Relaxed structures: GaAs/InP on In0.6875Al0.3125P(110)

Each layer is strained to the substrate's lattice, and an alloy is one quasirandom cell.

Bulk GaAs, strained in its (110) plane (GaAs), relaxed in r2SCAN+rVV10:
{"group": "Imm2", "cell": {"a": 3.96, "b": 4.068, "c": 5.753}, "sites": [["As", "2b", 0, 0.5, 0.4984], ["Ga", "2a", 0, 0, 0.2516]]}

Bulk InP, strained in its (110) plane (InP), relaxed in r2SCAN+rVV10:
{"group": "Imm2", "cell": {"a": 4.068, "b": 4.232, "c": 5.753}, "sites": [["In", "2a", 0, 0, 0.0037], ["P", "2b", 0, 0.5, 0.2463]]}

A superlattice of the two layers (8 As, 8 Ga, 8 In and 8 P atoms), relaxed in r2SCAN:
32
Lattice="4.068 0 0 0 5.753 0 0 0 32.765" pbc="T T T"
Ga 0 0.06 0.977
As 2.034 4.421 1.029
As 0 1.533 2.952
Ga 2.034 2.947 2.984
Ga 0 0.071 4.937
As 2.034 4.405 4.96
As 0 1.527 6.921
Ga 2.034 2.947 6.939
Ga 0 0.07 8.902
As 2.034 4.404 8.92
As 0 1.529 10.88
Ga 2.034 2.948 10.905
Ga 0 0.072 12.855
As 2.034 4.411 12.888
As 0 1.545 14.81
Ga 2.034 2.937 14.86
P 2.034 4.204 16.847
In 0 5.705 16.898
P 0 1.332 19.021
In 2.034 2.817 18.984
P 2.034 4.209 21.11
In 0 5.692 21.137
In 2.034 2.817 23.233
P 0 1.335 23.252
P 2.034 4.211 25.351
In 0 5.694 25.37
P 0 1.332 27.493
In 2.034 2.816 27.466
P 2.034 4.208 29.582
In 0 5.694 29.618
In 2.034 2.828 31.705
P 0 1.328 31.756
